Relaxed structures from a DFT study of Co at the Σ9 (111)/(-1-15)[1-10] asymmetric tilt grain boundary in fcc Cu

They can include metastable forms and reference structures, such as a clean host or a free molecule. Learned potentials proposed many of the starting structures, and made any amorphous part.

A periodic cell (CoCu215, net moment 1.8 μB), relaxed in r2SCAN with the first 36 atoms held:
216
Lattice="7.5851 0 0 0 13.1378 0 0 6.1468 25.0538" pbc="T T T"
Cu 1.896 10.55 0.314
Cu 4.425 10.55 0.314
Cu 6.953 10.55 0.314
Cu 0.632 3.901 0.611
Cu 3.16 3.901 0.611
Cu 5.689 3.901 0.611
Cu 0.632 8.397 0.719
Cu 3.16 8.397 0.719
Cu 5.689 8.397 0.719
Cu 0.632 12.744 0.746
Cu 3.16 12.744 0.746
Cu 5.689 12.744 0.746
Cu 1.896 1.789 0.836
Cu 4.425 1.789 0.836
Cu 6.953 1.789 0.836
Cu 1.896 6.117 0.781
Cu 4.425 6.117 0.781
Cu 6.953 6.117 0.781
Cu 0.632 15.671 23.063
Cu 3.16 15.671 23.063
Cu 5.689 15.671 23.063
Cu 1.896 9.427 23.231
Cu 4.425 9.427 23.231
Cu 6.953 9.427 23.231
Cu 0.632 18.055 23.549
Cu 3.16 18.055 23.549
Cu 5.689 18.055 23.549
Cu 0.632 11.553 23.761
Cu 3.16 11.553 23.761
Cu 5.689 11.553 23.761
Cu 0.632 7.413 23.896
Cu 3.16 7.413 23.896
Cu 5.689 7.413 23.896
Cu 1.896 13.727 23.872
Cu 4.425 13.727 23.872
Cu 6.953 13.727 23.872
Cu 0.636 9.899 2.623
Cu 3.164 9.899 2.623
Cu 5.692 9.9 2.623
Cu 1.899 12.03 2.744
Cu 4.428 12.03 2.744
Cu 6.956 12.03 2.744
Cu 0.636 1.081 2.836
Cu 3.164 1.081 2.836
Cu 5.692 1.081 2.836
Cu 1.901 3.293 2.79
Cu 4.43 3.293 2.79
Cu 6.958 3.293 2.791
Cu 0.636 5.443 2.807
Cu 3.164 5.443 2.807
Cu 5.692 5.443 2.807
Cu 1.9 7.666 2.761
Cu 4.428 7.666 2.761
Cu 6.957 7.666 2.761
Cu 1.905 9.151 4.747
Cu 4.433 9.151 4.747
Cu 6.961 9.151 4.747
Cu 0.641 6.939 4.817
Cu 3.169 6.939 4.817
Cu 5.697 6.939 4.818
Cu 0.64 11.317 4.786
Cu 3.168 11.316 4.786
Cu 5.697 11.317 4.785
Cu 1.904 13.504 4.847
Cu 4.433 13.504 4.847
Cu 6.961 13.504 4.847
Cu 0.641 2.562 4.869
Cu 3.169 2.562 4.869
Cu 5.698 2.562 4.869
Cu 1.904 4.738 4.883
Cu 4.433 4.738 4.883
Cu 6.961 4.738 4.883
Cu 0.641 8.416 6.832
Cu 3.17 8.416 6.832
Cu 5.698 8.416 6.833
Cu 1.905 10.59 6.848
Cu 4.434 10.591 6.848
Cu 6.961 10.591 6.848
Cu 1.906 1.835 6.931
Cu 4.435 1.835 6.93
Cu 6.963 1.835 6.93
Cu 1.905 6.217 6.893
Cu 4.432 6.217 6.892
Cu 6.962 6.217 6.892
Cu 0.642 12.787 6.866
Cu 3.171 12.786 6.866
Cu 5.699 12.787 6.866
Cu 0.641 4.002 6.968
Cu 3.169 4.002 6.967
Cu 5.698 4.002 6.966
Cu 0.645 5.491 8.947
Cu 3.173 5.491 8.946
Cu 5.702 5.492 8.943
Cu 1.91 7.712 8.907
Cu 4.439 7.712 8.91
Cu 6.967 7.712 8.91
Cu 0.645 9.86 8.929
Cu 3.175 9.86 8.929
Cu 5.702 9.859 8.931
Cu 1.912 12.073 8.877
Cu 4.44 12.074 8.877
Cu 6.968 12.074 8.877
Cu 0.647 14.259 8.973
Cu 3.175 14.259 8.972
Cu 5.704 14.259 8.973
Cu 4.439 3.249 9.088
Cu 6.966 3.249 9.089
Cu 1.91 3.25 9.092
Cu 0.65 7.042 10.935
Cu 3.178 7.041 10.935
Cu 5.707 7.039 10.937
Cu 0.651 11.372 10.874
Cu 3.181 11.372 10.874
Cu 5.709 11.371 10.874
Cu 1.911 4.76 10.979
Cu 4.444 4.756 10.974
Cu 6.965 4.757 10.975
Cu 1.914 13.556 10.975
Cu 4.443 13.555 10.974
Cu 6.971 13.555 10.974
Cu 1.918 9.263 11.114
Cu 4.447 9.259 11.123
Cu 6.976 9.259 11.125
Cu 0.648 15.75 11.424
Cu 3.177 15.75 11.424
Cu 5.705 15.751 11.43
Cu 3.177 5.549 12.876
Cu 5.699 5.548 12.884
Cu 0.636 5.552 12.877
Cu 1.912 11.873 12.868
Cu 4.441 11.872 12.868
Cu 6.969 11.871 12.869
Cu 1.905 7.742 13.007
Cu 4.433 7.73 13.015
Cu 6.96 7.731 13.016
Cu 1.917 14.375 13.231
Cu 4.445 14.37 13.231
Cu 6.974 14.369 13.231
Cu 0.645 9.865 13.561
Cu 3.175 9.865 13.561
Cu 5.702 9.861 13.562
Cu 1.906 3.626 13.743
Cu 4.434 3.616 13.737
Cu 6.966 3.617 13.737
Cu 0.648 12.745 14.725
Cu 3.177 12.745 14.726
Cu 5.705 12.744 14.726
Co 1.905 6.103 14.84
Cu 4.433 6.096 14.866
Cu 6.958 6.095 14.869
Cu 1.91 8.506 15.323
Cu 4.437 8.501 15.322
Cu 6.968 8.5 15.322
Cu 0.647 15.135 15.28
Cu 3.176 15.134 15.28
Cu 5.704 15.132 15.279
Cu 1.908 10.898 15.766
Cu 4.436 10.893 15.762
Cu 6.965 10.892 15.761
Cu 0.64 4.33 15.963
Cu 3.164 4.329 15.963
Cu 5.694 4.326 15.96
Cu 1.909 13.431 16.721
Cu 4.438 13.43 16.721
Cu 6.966 13.43 16.721
Cu 0.639 6.879 16.825
Cu 3.17 6.877 16.825
Cu 5.696 6.878 16.828
Cu 0.641 9.278 17.354
Cu 3.171 9.278 17.354
Cu 5.699 9.277 17.353
Cu 1.905 15.825 17.373
Cu 4.434 15.824 17.372
Cu 6.961 15.825 17.371
Cu 0.639 11.651 17.899
Cu 3.168 11.651 17.899
Cu 5.696 11.651 17.898
Cu 1.9 5.119 18.019
Cu 4.43 5.114 18.02
Cu 6.957 5.115 18.019
Cu 0.641 14.156 18.769
Cu 3.17 14.155 18.769
Cu 5.698 14.155 18.77
Cu 1.904 7.616 18.874
Cu 4.432 7.617 18.875
Cu 6.96 7.617 18.876
Cu 1.901 9.989 19.422
Cu 4.429 9.989 19.422
Cu 6.957 9.989 19.422
Cu 0.637 16.582 19.417
Cu 3.166 16.582 19.417
Cu 5.694 16.581 19.417
Cu 1.901 12.387 19.943
Cu 4.429 12.386 19.944
Cu 6.958 12.386 19.944
Cu 0.634 5.841 20.06
Cu 3.163 5.841 20.06
Cu 5.691 5.841 20.06
Cu 1.903 14.946 20.834
Cu 4.431 14.946 20.834
Cu 6.96 14.946 20.834
Cu 0.636 8.378 21.014
Cu 3.164 8.378 21.015
Cu 5.693 8.378 21.016
Cu 0.63 10.765 21.455
Cu 3.158 10.765 21.455
Cu 5.687 10.765 21.454
Cu 1.897 17.278 21.506
Cu 4.426 17.278 21.506
Cu 6.953 17.278 21.506
Cu 0.637 13.165 21.898
Cu 3.166 13.165 21.898
Cu 5.694 13.165 21.898
Cu 1.896 6.53 22.048
Cu 4.425 6.53 22.048
Cu 6.953 6.53 22.048

A periodic cell (CoCu215, net moment 1.9 μB), relaxed in r2SCAN with the first 36 atoms held:
216
Lattice="7.5851 0 0 0 13.1378 0 0 6.1468 25.0538" pbc="T T T"
Cu 1.896 10.55 0.314
Cu 4.425 10.55 0.314
Cu 6.953 10.55 0.314
Cu 0.632 3.901 0.611
Cu 3.16 3.901 0.611
Cu 5.689 3.901 0.611
Cu 0.632 8.397 0.719
Cu 3.16 8.397 0.719
Cu 5.689 8.397 0.719
Cu 0.632 12.744 0.746
Cu 3.16 12.744 0.746
Cu 5.689 12.744 0.746
Cu 1.896 1.789 0.836
Cu 4.425 1.789 0.836
Cu 6.953 1.789 0.836
Cu 1.896 6.117 0.781
Cu 4.425 6.117 0.781
Cu 6.953 6.117 0.781
Cu 0.632 15.671 23.063
Cu 3.16 15.671 23.063
Cu 5.689 15.671 23.063
Cu 1.896 9.427 23.231
Cu 4.425 9.427 23.231
Cu 6.953 9.427 23.231
Cu 0.632 18.055 23.549
Cu 3.16 18.055 23.549
Cu 5.689 18.055 23.549
Cu 0.632 11.553 23.761
Cu 3.16 11.553 23.761
Cu 5.689 11.553 23.761
Cu 0.632 7.413 23.896
Cu 3.16 7.413 23.896
Cu 5.689 7.413 23.896
Cu 1.896 13.727 23.872
Cu 4.425 13.727 23.872
Cu 6.953 13.727 23.872
Cu 0.636 9.897 2.625
Cu 3.164 9.897 2.625
Cu 5.693 9.897 2.625
Cu 1.9 12.028 2.745
Cu 4.428 12.028 2.744
Cu 6.956 12.028 2.745
Cu 0.636 1.079 2.838
Cu 3.164 1.079 2.837
Cu 5.692 1.079 2.838
Cu 1.902 3.291 2.791
Cu 4.43 3.292 2.79
Cu 6.958 3.291 2.791
Cu 0.636 5.441 2.807
Cu 3.164 5.441 2.808
Cu 5.693 5.441 2.807
Cu 1.9 7.663 2.763
Cu 4.428 7.664 2.762
Cu 6.957 7.664 2.763
Cu 1.905 9.147 4.749
Cu 4.434 9.147 4.749
Cu 6.962 9.147 4.749
Cu 0.641 6.934 4.821
Cu 3.169 6.935 4.82
Cu 5.698 6.935 4.82
Cu 0.64 11.315 4.788
Cu 3.169 11.314 4.788
Cu 5.697 11.314 4.788
Cu 1.905 13.5 4.85
Cu 6.962 13.5 4.85
Cu 0.642 2.559 4.87
Cu 3.171 2.558 4.869
Cu 5.698 2.558 4.87
Cu 1.905 4.735 4.884
Cu 4.433 4.735 4.883
Cu 6.962 4.735 4.884
Cu 4.433 13.499 4.851
Cu 0.642 8.41 6.835
Cu 3.171 8.409 6.834
Cu 5.698 8.409 6.835
Cu 1.906 10.585 6.849
Cu 4.434 10.586 6.849
Cu 6.962 10.585 6.849
Cu 1.906 1.831 6.933
Cu 4.434 1.83 6.933
Cu 6.963 1.831 6.933
Cu 1.905 6.21 6.898
Cu 4.433 6.211 6.897
Cu 6.962 6.21 6.898
Cu 0.643 12.785 6.876
Cu 3.17 12.783 6.873
Cu 5.701 12.783 6.873
Cu 0.641 3.997 6.969
Cu 3.171 3.999 6.967
Cu 5.697 3.999 6.967
Cu 1.911 7.701 8.913
Cu 4.439 7.701 8.913
Cu 6.967 7.701 8.913
Cu 0.646 9.848 8.929
Cu 3.174 9.849 8.928
Cu 5.703 9.849 8.928
Cu 1.913 12.061 8.884
Cu 4.44 12.061 8.883
Cu 6.967 12.061 8.884
Cu 0.645 5.482 8.956
Cu 3.174 5.481 8.956
Cu 5.701 5.481 8.956
Co 0.646 14.255 8.994
Cu 3.175 14.253 8.979
Cu 5.703 14.252 8.98
Cu 4.438 3.247 9.09
Cu 1.913 3.252 9.087
Cu 6.964 3.251 9.088
Cu 0.65 7.021 10.94
Cu 3.178 7.02 10.939
Cu 5.707 7.021 10.94
Cu 0.652 11.347 10.883
Cu 3.181 11.344 10.884
Cu 5.708 11.344 10.884
Cu 1.911 4.739 10.998
Cu 4.439 4.739 10.998
Cu 6.968 4.739 10.999
Cu 1.922 13.524 10.982
Cu 4.443 13.528 10.975
Cu 6.965 13.523 10.983
Cu 1.918 9.236 11.115
Cu 4.447 9.235 11.113
Cu 6.976 9.236 11.114
Cu 0.648 15.714 11.388
Cu 3.175 15.723 11.405
Cu 5.706 15.722 11.402
Cu 0.64 5.551 12.899
Cu 3.169 5.551 12.899
Cu 5.697 5.551 12.899
Cu 1.913 11.861 12.878
Cu 4.442 11.865 12.876
Cu 6.97 11.86 12.879
Cu 1.905 7.726 13.015
Cu 4.433 7.726 13.014
Cu 6.961 7.726 13.015
Cu 1.916 14.363 13.228
Cu 4.445 14.361 13.225
Cu 6.973 14.363 13.228
Cu 0.647 9.851 13.553
Cu 3.176 9.852 13.552
Cu 5.703 9.852 13.553
Cu 1.904 3.608 13.715
Cu 4.433 3.606 13.71
Cu 6.962 3.609 13.715
Cu 0.648 12.747 14.728
Cu 3.177 12.747 14.728
Cu 5.705 12.747 14.728
Cu 1.901 6.108 14.875
Cu 4.43 6.109 14.875
Cu 6.959 6.109 14.875
Cu 1.914 8.507 15.323
Cu 4.443 8.507 15.323
Cu 6.971 8.508 15.323
Cu 0.646 15.137 15.271
Cu 3.175 15.136 15.271
Cu 5.702 15.136 15.271
Cu 1.908 10.896 15.76
Cu 4.436 10.896 15.758
Cu 6.965 10.896 15.76
Cu 0.637 4.33 15.946
Cu 3.166 4.329 15.944
Cu 5.694 4.329 15.944
Cu 1.909 13.435 16.72
Cu 4.437 13.435 16.719
Cu 6.965 13.435 16.72
Cu 0.641 6.883 16.833
Cu 3.17 6.883 16.833
Cu 5.698 6.883 16.832
Cu 0.643 9.282 17.355
Cu 3.172 9.282 17.354
Cu 5.7 9.282 17.355
Cu 1.904 15.83 17.363
Cu 4.432 15.831 17.363
Cu 6.96 15.83 17.363
Cu 0.639 11.655 17.897
Cu 3.167 11.655 17.897
Cu 5.695 11.655 17.897
Cu 1.901 5.115 18.01
Cu 4.429 5.115 18.01
Cu 6.957 5.115 18.011
Cu 0.641 14.161 18.765
Cu 3.169 14.161 18.765
Cu 5.697 14.161 18.765
Cu 1.905 7.621 18.879
Cu 4.433 7.621 18.879
Cu 6.961 7.621 18.879
Cu 1.901 9.994 19.422
Cu 4.429 9.994 19.423
Cu 6.958 9.994 19.422
Cu 0.637 16.584 19.413
Cu 3.165 16.584 19.413
Cu 5.694 16.584 19.413
Cu 1.9 12.392 19.942
Cu 4.429 12.392 19.942
Cu 6.957 12.392 19.942
Cu 0.635 5.841 20.055
Cu 3.163 5.841 20.055
Cu 5.691 5.841 20.055
Cu 1.903 14.948 20.832
Cu 4.431 14.948 20.832
Cu 6.959 14.948 20.832
Cu 0.637 8.381 21.016
Cu 3.165 8.381 21.017
Cu 5.693 8.381 21.017
Cu 0.63 10.768 21.454
Cu 3.158 10.768 21.455
Cu 5.687 10.768 21.454
Cu 1.897 17.279 21.504
Cu 4.425 17.279 21.505
Cu 6.954 17.279 21.504
Cu 0.637 13.167 21.898
Cu 3.165 13.167 21.898
Cu 5.694 13.167 21.898
Cu 1.897 6.53 22.046
Cu 4.425 6.53 22.046
Cu 6.954 6.53 22.045

A periodic cell (CoCu215, net moment 2 μB), relaxed in r2SCAN with the first 36 atoms held:
216
Lattice="7.5851 0 0 0 13.1378 0 0 6.1468 25.0538" pbc="T T T"
Cu 1.896 10.55 0.314
Cu 4.425 10.55 0.314
Cu 6.953 10.55 0.314
Cu 0.632 3.901 0.611
Cu 3.16 3.901 0.611
Cu 5.689 3.901 0.611
Cu 0.632 8.397 0.719
Cu 3.16 8.397 0.719
Cu 5.689 8.397 0.719
Cu 0.632 12.744 0.746
Cu 3.16 12.744 0.746
Cu 5.689 12.744 0.746
Cu 1.896 1.789 0.836
Cu 4.425 1.789 0.836
Cu 6.953 1.789 0.836
Cu 1.896 6.117 0.781
Cu 4.425 6.117 0.781
Cu 6.953 6.117 0.781
Cu 0.632 15.671 23.063
Cu 3.16 15.671 23.063
Cu 5.689 15.671 23.063
Cu 1.896 9.427 23.231
Cu 4.425 9.427 23.231
Cu 6.953 9.427 23.231
Cu 0.632 18.055 23.549
Cu 3.16 18.055 23.549
Cu 5.689 18.055 23.549
Cu 0.632 11.553 23.761
Cu 3.16 11.553 23.761
Cu 5.689 11.553 23.761
Cu 0.632 7.413 23.896
Cu 3.16 7.413 23.896
Cu 5.689 7.413 23.896
Cu 1.896 13.727 23.872
Cu 4.425 13.727 23.872
Cu 6.953 13.727 23.872
Cu 0.636 9.897 2.625
Cu 3.164 9.898 2.625
Cu 5.692 9.897 2.625
Cu 1.899 12.028 2.744
Cu 4.428 12.028 2.744
Cu 6.956 12.028 2.744
Cu 0.635 1.079 2.838
Cu 3.164 1.079 2.838
Cu 5.692 1.079 2.838
Cu 1.901 3.291 2.791
Cu 4.43 3.291 2.791
Cu 6.957 3.291 2.791
Cu 0.636 5.441 2.807
Cu 3.164 5.441 2.807
Cu 5.692 5.441 2.807
Cu 1.9 7.664 2.762
Cu 4.428 7.663 2.762
Cu 6.957 7.664 2.762
Cu 1.904 9.147 4.748
Cu 4.433 9.147 4.748
Cu 6.961 9.147 4.748
Cu 0.64 6.935 4.819
Cu 3.168 6.935 4.819
Cu 5.698 6.935 4.819
Cu 0.64 11.314 4.787
Cu 3.168 11.314 4.787
Cu 5.697 11.314 4.787
Cu 0.641 2.558 4.87
Cu 3.17 2.558 4.871
Cu 5.697 2.558 4.871
Cu 1.904 4.735 4.883
Cu 4.433 4.735 4.882
Cu 6.961 4.735 4.883
Cu 1.904 13.5 4.85
Cu 4.433 13.5 4.851
Cu 6.961 13.5 4.85
Cu 0.641 8.41 6.834
Cu 3.169 8.41 6.833
Cu 5.698 8.41 6.833
Cu 1.905 10.586 6.849
Cu 4.434 10.587 6.849
Cu 6.962 10.586 6.849
Cu 1.906 1.83 6.933
Cu 4.434 1.829 6.936
Cu 6.963 1.83 6.933
Cu 1.904 6.211 6.896
Cu 4.433 6.212 6.894
Cu 6.962 6.211 6.896
Cu 0.642 12.783 6.873
Cu 3.17 12.783 6.872
Cu 5.699 12.783 6.872
Cu 0.64 3.999 6.964
Cu 3.169 3.998 6.966
Cu 5.697 3.998 6.967
Cu 1.91 7.702 8.911
Cu 4.438 7.704 8.911
Cu 6.966 7.702 8.911
Cu 0.645 9.85 8.928
Cu 3.174 9.851 8.928
Cu 5.702 9.851 8.928
Cu 1.911 12.063 8.882
Cu 4.44 12.066 8.882
Cu 6.968 12.063 8.882
Cu 0.644 5.481 8.954
Cu 3.175 5.484 8.95
Cu 5.699 5.484 8.95
Cu 0.646 14.257 8.985
Cu 3.173 14.255 8.982
Cu 5.704 14.255 8.982
Cu 1.909 3.25 9.086
Cu 4.437 3.248 9.088
Cu 6.964 3.25 9.087
Cu 0.649 7.025 10.938
Cu 3.178 7.025 10.938
Cu 5.706 7.025 10.938
Cu 0.652 11.345 10.882
Cu 3.18 11.348 10.881
Cu 5.707 11.348 10.881
Cu 1.916 4.749 10.99
Cu 4.439 4.745 10.993
Cu 6.962 4.748 10.991
Cu 1.912 13.525 10.978
Cu 4.441 13.532 10.976
Cu 6.968 13.524 10.977
Cu 1.918 9.238 11.115
Cu 4.446 9.239 11.114
Cu 6.974 9.239 11.115
Co 0.648 15.729 11.355
Cu 3.178 15.728 11.41
Cu 5.703 15.727 11.41
Cu 0.641 5.543 12.893
Cu 3.169 5.549 12.897
Cu 5.697 5.55 12.897
Cu 1.913 11.865 12.876
Cu 4.442 11.864 12.875
Cu 6.97 11.864 12.876
Cu 1.904 7.724 13.014
Cu 4.433 7.727 13.014
Cu 6.962 7.725 13.014
Cu 1.919 14.369 13.224
Cu 4.446 14.361 13.229
Cu 6.974 14.367 13.223
Cu 0.647 9.853 13.553
Cu 3.175 9.854 13.553
Cu 5.704 9.853 13.553
Cu 1.906 3.611 13.73
Cu 4.434 3.607 13.716
Cu 6.961 3.61 13.726
Cu 0.649 12.75 14.725
Cu 3.178 12.746 14.728
Cu 5.705 12.747 14.728
Cu 1.901 6.107 14.873
Cu 4.431 6.107 14.873
Cu 6.96 6.107 14.873
Cu 1.915 8.506 15.322
Cu 4.443 8.506 15.322
Cu 6.971 8.506 15.322
Cu 0.646 15.136 15.274
Cu 3.176 15.135 15.275
Cu 5.703 15.135 15.274
Cu 1.908 10.896 15.757
Cu 4.437 10.895 15.76
Cu 6.966 10.896 15.758
Cu 3.167 4.33 15.949
Cu 5.694 4.33 15.948
Cu 0.637 4.331 15.951
Cu 1.909 13.434 16.719
Cu 4.438 13.434 16.721
Cu 6.966 13.434 16.719
Cu 0.642 6.883 16.832
Cu 3.17 6.882 16.831
Cu 5.699 6.882 16.831
Cu 0.644 9.281 17.353
Cu 3.172 9.281 17.353
Cu 5.701 9.281 17.353
Cu 1.904 15.83 17.364
Cu 4.433 15.83 17.366
Cu 6.961 15.83 17.364
Cu 0.639 11.654 17.897
Cu 3.167 11.654 17.896
Cu 5.696 11.654 17.896
Cu 1.901 5.116 18.013
Cu 4.43 5.116 18.014
Cu 6.957 5.116 18.013
Cu 0.641 14.16 18.766
Cu 3.169 14.16 18.766
Cu 5.698 14.16 18.766
Cu 1.905 7.62 18.878
Cu 4.433 7.621 18.877
Cu 6.962 7.62 18.878
Cu 1.901 9.993 19.422
Cu 4.43 9.993 19.422
Cu 6.958 9.993 19.422
Cu 0.637 16.583 19.413
Cu 3.165 16.584 19.414
Cu 5.694 16.584 19.414
Cu 1.901 12.391 19.942
Cu 4.429 12.391 19.942
Cu 6.957 12.391 19.942
Cu 0.635 5.841 20.056
Cu 3.163 5.842 20.056
Cu 5.692 5.842 20.057
Cu 1.903 14.947 20.832
Cu 4.431 14.947 20.832
Cu 6.96 14.947 20.833
Cu 0.637 8.381 21.016
Cu 3.166 8.38 21.016
Cu 5.694 8.38 21.016
Cu 0.63 10.768 21.454
Cu 3.159 10.767 21.454
Cu 5.688 10.767 21.454
Cu 1.897 17.279 21.505
Cu 4.426 17.279 21.505
Cu 6.954 17.279 21.505
Cu 0.637 13.167 21.898
Cu 3.166 13.167 21.898
Cu 5.694 13.166 21.898
Cu 1.897 6.53 22.046
Cu 4.425 6.53 22.047
Cu 6.954 6.53 22.046

A periodic cell (CoCu215, net moment 1.9 μB), relaxed in r2SCAN with the first 36 atoms held:
216
Lattice="7.5851 0 0 0 13.1378 0 0 6.1468 25.0538" pbc="T T T"
Cu 1.896 10.55 0.314
Cu 4.425 10.55 0.314
Cu 6.953 10.55 0.314
Cu 0.632 3.901 0.611
Cu 3.16 3.901 0.611
Cu 5.689 3.901 0.611
Cu 0.632 8.397 0.719
Cu 3.16 8.397 0.719
Cu 5.689 8.397 0.719
Cu 0.632 12.744 0.746
Cu 3.16 12.744 0.746
Cu 5.689 12.744 0.746
Cu 1.896 1.789 0.836
Cu 4.425 1.789 0.836
Cu 6.953 1.789 0.836
Cu 1.896 6.117 0.781
Cu 4.425 6.117 0.781
Cu 6.953 6.117 0.781
Cu 0.632 15.671 23.063
Cu 3.16 15.671 23.063
Cu 5.689 15.671 23.063
Cu 1.896 9.427 23.231
Cu 4.425 9.427 23.231
Cu 6.953 9.427 23.231
Cu 0.632 18.055 23.549
Cu 3.16 18.055 23.549
Cu 5.689 18.055 23.549
Cu 0.632 11.553 23.761
Cu 3.16 11.553 23.761
Cu 5.689 11.553 23.761
Cu 0.632 7.413 23.896
Cu 3.16 7.413 23.896
Cu 5.689 7.413 23.896
Cu 1.896 13.727 23.872
Cu 4.425 13.727 23.872
Cu 6.953 13.727 23.872
Cu 0.636 9.896 2.625
Cu 3.164 9.896 2.625
Cu 5.692 9.896 2.625
Cu 1.899 12.027 2.742
Cu 4.428 12.027 2.743
Cu 6.956 12.027 2.743
Cu 0.636 1.078 2.836
Cu 3.164 1.079 2.836
Cu 5.692 1.079 2.836
Cu 1.901 3.291 2.791
Cu 4.43 3.291 2.791
Cu 6.958 3.291 2.791
Cu 0.636 5.44 2.808
Cu 3.164 5.44 2.808
Cu 5.693 5.441 2.807
Cu 1.9 7.662 2.763
Cu 4.428 7.662 2.763
Cu 6.957 7.662 2.763
Cu 1.905 9.144 4.749
Cu 4.433 9.144 4.749
Cu 6.962 9.145 4.749
Cu 0.641 6.933 4.822
Cu 3.169 6.932 4.822
Cu 5.698 6.933 4.821
Cu 0.64 11.311 4.785
Cu 3.169 11.311 4.785
Cu 5.697 11.312 4.785
Cu 1.905 13.499 4.846
Cu 4.433 13.5 4.847
Cu 6.961 13.5 4.847
Cu 0.641 2.558 4.868
Cu 3.171 2.558 4.868
Cu 5.698 2.557 4.871
Cu 1.905 4.734 4.885
Cu 4.433 4.734 4.885
Cu 6.962 4.733 4.885
Cu 0.642 8.407 6.835
Cu 3.17 8.407 6.835
Cu 5.699 8.408 6.835
Cu 1.906 10.582 6.848
Cu 4.434 10.582 6.848
Cu 6.962 10.582 6.848
Cu 1.907 1.827 6.928
Cu 4.434 1.83 6.932
Cu 6.965 1.83 6.932
Cu 1.905 6.207 6.901
Cu 4.434 6.209 6.898
Cu 6.961 6.209 6.898
Cu 0.642 12.778 6.864
Cu 3.172 12.778 6.863
Cu 5.699 12.781 6.865
Cu 0.642 3.995 6.973
Cu 3.169 3.996 6.973
Cu 5.698 3.997 6.97
Cu 1.91 7.704 8.914
Cu 4.439 7.703 8.914
Cu 6.967 7.703 8.913
Cu 3.175 9.85 8.93
Cu 5.703 9.85 8.93
Cu 0.645 9.85 8.93
Cu 1.912 12.062 8.874
Cu 4.441 12.063 8.875
Cu 6.968 12.063 8.875
Cu 0.644 5.482 8.958
Cu 3.174 5.483 8.958
Cu 5.702 5.483 8.956
Cu 0.644 14.246 8.969
Cu 3.177 14.247 8.969
Cu 5.703 14.25 8.971
Co 1.91 3.245 9.101
Cu 4.44 3.243 9.096
Cu 6.965 3.243 9.096
Cu 0.649 7.035 10.943
Cu 3.179 7.035 10.943
Cu 5.707 7.032 10.942
Cu 0.652 11.362 10.872
Cu 3.18 11.362 10.873
Cu 5.709 11.362 10.873
Cu 4.439 4.749 10.995
Cu 6.969 4.749 10.996
Cu 1.911 4.759 11.002
Cu 1.913 13.546 10.969
Cu 4.442 13.544 10.971
Cu 6.969 13.544 10.971
Cu 1.918 9.252 11.12
Cu 4.448 9.252 11.12
Cu 6.975 9.252 11.121
Cu 0.65 15.739 11.412
Cu 3.176 15.739 11.412
Cu 5.705 15.739 11.423
Cu 0.64 5.559 12.901
Cu 3.171 5.56 12.902
Cu 5.698 5.557 12.898
Cu 1.913 11.869 12.865
Cu 4.441 11.867 12.866
Cu 6.97 11.868 12.866
Cu 1.904 7.736 13.017
Cu 4.434 7.736 13.018
Cu 6.96 7.736 13.018
Cu 1.918 14.367 13.225
Cu 4.446 14.364 13.226
Cu 6.975 14.364 13.226
Cu 0.647 9.863 13.566
Cu 3.175 9.863 13.565
Cu 5.704 9.864 13.565
Cu 1.906 3.616 13.723
Cu 4.434 3.612 13.718
Cu 6.962 3.612 13.718
Cu 0.649 12.744 14.722
Cu 3.177 12.744 14.722
Cu 5.705 12.743 14.723
Cu 1.902 6.111 14.877
Cu 4.432 6.111 14.877
Cu 6.958 6.111 14.877
Cu 1.915 8.509 15.327
Cu 4.443 8.509 15.328
Cu 6.971 8.509 15.328
Cu 0.647 15.135 15.27
Cu 3.175 15.135 15.27
Cu 5.703 15.134 15.272
Cu 1.908 10.898 15.766
Cu 4.436 10.898 15.766
Cu 6.965 10.898 15.766
Cu 0.637 4.331 15.946
Cu 3.166 4.33 15.946
Cu 5.694 4.329 15.946
Cu 1.909 13.433 16.716
Cu 4.437 13.433 16.716
Cu 6.966 13.433 16.716
Cu 0.641 6.884 16.835
Cu 3.17 6.884 16.835
Cu 5.698 6.884 16.836
Cu 0.644 9.282 17.358
Cu 3.172 9.282 17.358
Cu 5.7 9.283 17.358
Cu 1.904 15.829 17.362
Cu 4.432 15.829 17.362
Cu 6.961 15.829 17.362
Cu 0.639 11.656 17.9
Cu 3.167 11.656 17.9
Cu 5.696 11.657 17.899
Cu 1.901 5.115 18.011
Cu 4.429 5.115 18.011
Cu 6.958 5.115 18.012
Cu 0.641 14.16 18.763
Cu 3.169 14.16 18.763
Cu 5.698 14.16 18.762
Cu 1.905 7.621 18.881
Cu 4.433 7.621 18.881
Cu 6.961 7.621 18.881
Cu 1.901 9.994 19.425
Cu 4.43 9.995 19.424
Cu 6.958 9.995 19.424
Cu 0.637 16.583 19.412
Cu 3.165 16.583 19.412
Cu 5.694 16.583 19.412
Cu 1.901 12.393 19.944
Cu 4.429 12.393 19.944
Cu 6.957 12.393 19.944
Cu 0.635 5.84 20.056
Cu 3.163 5.84 20.056
Cu 5.691 5.84 20.056
Cu 1.903 14.947 20.83
Cu 4.431 14.947 20.83
Cu 6.959 14.947 20.83
Cu 0.636 8.381 21.019
Cu 3.165 8.381 21.019
Cu 5.693 8.381 21.019
Cu 0.63 10.769 21.455
Cu 3.159 10.769 21.455
Cu 5.687 10.769 21.455
Cu 1.897 17.278 21.505
Cu 4.425 17.278 21.504
Cu 6.954 17.278 21.504
Cu 0.637 13.168 21.898
Cu 3.166 13.168 21.898
Cu 5.694 13.168 21.898
Cu 1.897 6.529 22.045
Cu 4.425 6.529 22.046
Cu 6.954 6.529 22.046
